Relaxed surfaces of Ca2BN2H (Pnma)

Miller indices refer to the conventional cell with roughly a = 9.2 Å, b = 3.7 Å, c = 10.0 Å. A slab's termination, or an adsorbate's site, needn't be the most stable one. Unless it was free, the lattice is the bulk crystal's, which may come from another functional.

A (210) slab (16 B, 32 Ca, 16 H and 32 N atoms), relaxed in r2SCAN:
96
Lattice="9.953 0 0 0 11.7163 0 0 0 25.8272" pbc="T T F"
H 1.044 2.225 7.822
N 2.221 5.358 7.752
H 3.932 8.083 7.822
N 2.755 11.216 7.752
B 3.253 4.607 8.092
B 1.723 10.465 8.092
Ca 3.362 1.676 8.224
Ca 1.614 7.535 8.224
Ca 0.338 4.325 8.425
Ca 4.639 10.183 8.425
N 4.328 3.964 8.595
N 0.648 9.822 8.595
Ca 9.842 0.51 8.878
Ca 5.088 6.368 8.878
N 5.567 0.77 8.983
N 9.363 6.628 8.983
B 6.739 0.164 9.244
B 8.19 6.022 9.244
Ca 6.377 3.125 9.307
Ca 8.552 8.984 9.307
H 8.797 2.677 9.411
H 6.133 8.535 9.411
N 7.076 5.363 9.562
N 7.853 11.221 9.562
N 2.806 1.74 10.514
N 2.171 7.598 10.514
H 0.995 4.391 10.598
H 3.981 10.25 10.598
B 1.728 1.097 10.918
B 3.248 6.955 10.918
Ca 3.383 3.982 10.958
Ca 1.594 9.84 10.958
N 0.589 0.496 11.299
Ca 4.718 0.681 11.266
N 4.388 6.354 11.299
Ca 0.259 6.539 11.266
Ca 9.662 2.827 11.738
N 5.592 3.092 11.706
Ca 5.268 8.685 11.738
N 9.338 8.95 11.706
Ca 6.531 5.448 11.965
Ca 8.399 11.306 11.965
B 6.698 2.458 12.136
B 8.231 8.316 12.136
H 8.895 4.95 12.363
H 6.035 10.808 12.363
N 7.752 1.776 12.549
N 7.178 7.634 12.549
N 2.775 4.082 13.278
N 2.201 9.94 13.278
H 3.918 0.908 13.464
H 1.058 6.766 13.464
B 1.722 3.4 13.691
B 3.255 9.258 13.691
Ca 1.554 0.41 13.862
Ca 3.422 6.268 13.862
N 0.615 2.766 14.121
Ca 4.686 3.032 14.089
N 4.361 8.624 14.121
Ca 0.291 8.89 14.089
N 5.565 5.362 14.528
N 9.364 11.22 14.528
Ca 9.694 5.177 14.561
Ca 5.235 11.035 14.561
Ca 8.359 1.877 14.87
B 6.705 4.761 14.909
Ca 6.57 7.735 14.87
B 8.225 10.619 14.909
H 5.972 1.467 15.229
H 8.958 7.325 15.229
N 7.782 4.118 15.313
N 7.147 9.976 15.313
N 2.1 0.495 16.265
N 2.877 6.353 16.265
H 3.82 3.181 16.416
H 1.156 9.039 16.416
Ca 1.401 2.733 16.52
Ca 3.576 8.591 16.52
B 1.763 5.694 16.583
B 3.214 11.552 16.583
N 0.59 5.089 16.844
N 4.386 10.947 16.844
Ca 4.865 5.348 16.95
Ca 0.111 11.206 16.95
N 9.305 1.894 17.232
N 5.625 7.752 17.232
Ca 5.314 1.533 17.402
Ca 9.615 7.391 17.402
Ca 8.339 4.182 17.603
Ca 6.591 10.04 17.603
B 8.23 1.251 17.735
B 6.7 7.109 17.735
H 6.021 3.633 18.005
H 8.909 9.491 18.005
N 7.198 0.5 18.075
N 7.732 6.359 18.075

A (110) slab (16 B, 32 Ca, 16 H and 32 N atoms), relaxed in r2SCAN:
96
Lattice="9.86 0 0 0 9.953 0 0 0 28.8718" pbc="T T F"
H 0.89 3.864 7.433
Ca 1.074 1.471 7.956
N 7.508 2.801 8.322
Ca 2.442 5.378 8.297
N 2.061 9.416 8.319
B 2.843 8.322 8.373
B 8.222 1.729 8.603
N 3.57 7.24 8.644
Ca 8.673 4.631 8.821
N 8.946 0.655 8.995
H 0.582 6.087 9.313
H 4.976 1.139 9.375
Ca 0.147 8.52 9.414
Ca 5.633 3.352 9.566
Ca 6.793 9.779 9.93
N 1.862 2.184 10.011
N 6.695 5.495 10.001
B 2.642 3.242 10.143
B 7.301 6.684 10.134
N 3.361 4.375 10.289
N 7.961 7.822 10.329
Ca 3.151 0.219 10.364
Ca 4.443 6.58 10.743
H 9.244 3.943 10.918
H 4.985 8.904 11.14
Ca 9.749 1.554 11.218
Ca 1.219 5.205 11.621
N 0.936 9.277 11.653
N 6.156 2.808 11.762
B 1.687 8.173 11.849
B 6.88 1.73 12.005
N 2.458 7.112 12.03
N 7.563 0.598 12.237
Ca 7.367 4.735 12.21
H 3.556 1.027 12.6
Ca 8.6 8.382 12.628
H 9.239 6.013 12.835
Ca 4.16 3.409 12.861
N 5.214 5.576 13.286
Ca 5.411 9.683 13.308
N 0.48 2.159 13.439
B 5.906 6.7 13.533
B 1.252 3.214 13.636
N 1.977 4.332 13.833
N 6.651 7.763 13.803
Ca 1.72 0.23 13.854
Ca 3.048 6.513 14.269
H 7.839 3.931 14.355
H 3.566 8.908 14.517
Ca 8.357 1.537 14.603
Ca 9.685 5.207 15.018
N 9.428 9.308 15.038
N 4.754 2.786 15.069
B 0.293 8.19 15.236
B 5.499 1.724 15.339
N 1.065 7.135 15.433
N 6.191 0.6 15.586
Ca 5.994 4.706 15.564
H 2.166 1.037 16.037
Ca 7.245 8.386 16.011
Ca 2.805 3.406 16.244
H 7.849 6.004 16.272
N 3.842 5.575 16.635
Ca 4.038 9.711 16.662
N 8.947 2.136 16.842
B 4.525 6.707 16.867
B 9.718 3.197 17.023
N 5.249 7.784 17.11
N 0.609 4.3 17.219
Ca 0.326 0.228 17.251
H 6.42 3.927 17.732
Ca 1.656 6.531 17.654
H 2.161 8.919 17.954
Ca 6.962 1.603 18.129
N 3.444 2.845 18.543
Ca 8.254 5.195 18.508
N 8.044 9.351 18.583
B 4.104 1.707 18.738
B 8.763 8.219 18.728
N 4.71 0.519 18.871
Ca 4.612 4.802 18.942
N 9.543 7.16 18.861
Ca 5.772 8.329 19.306
Ca 1.398 3.543 19.458
H 6.429 6.115 19.497
H 0.963 1.11 19.559
N 2.459 5.632 19.877
Ca 2.732 9.607 20.051
N 7.835 2.264 20.228
B 3.183 6.706 20.269
B 8.562 3.346 20.499
Ca 8.963 0.402 20.575
N 9.344 4.439 20.553
N 3.897 7.778 20.55
Ca 0.471 6.448 20.916
H 0.655 8.84 21.439
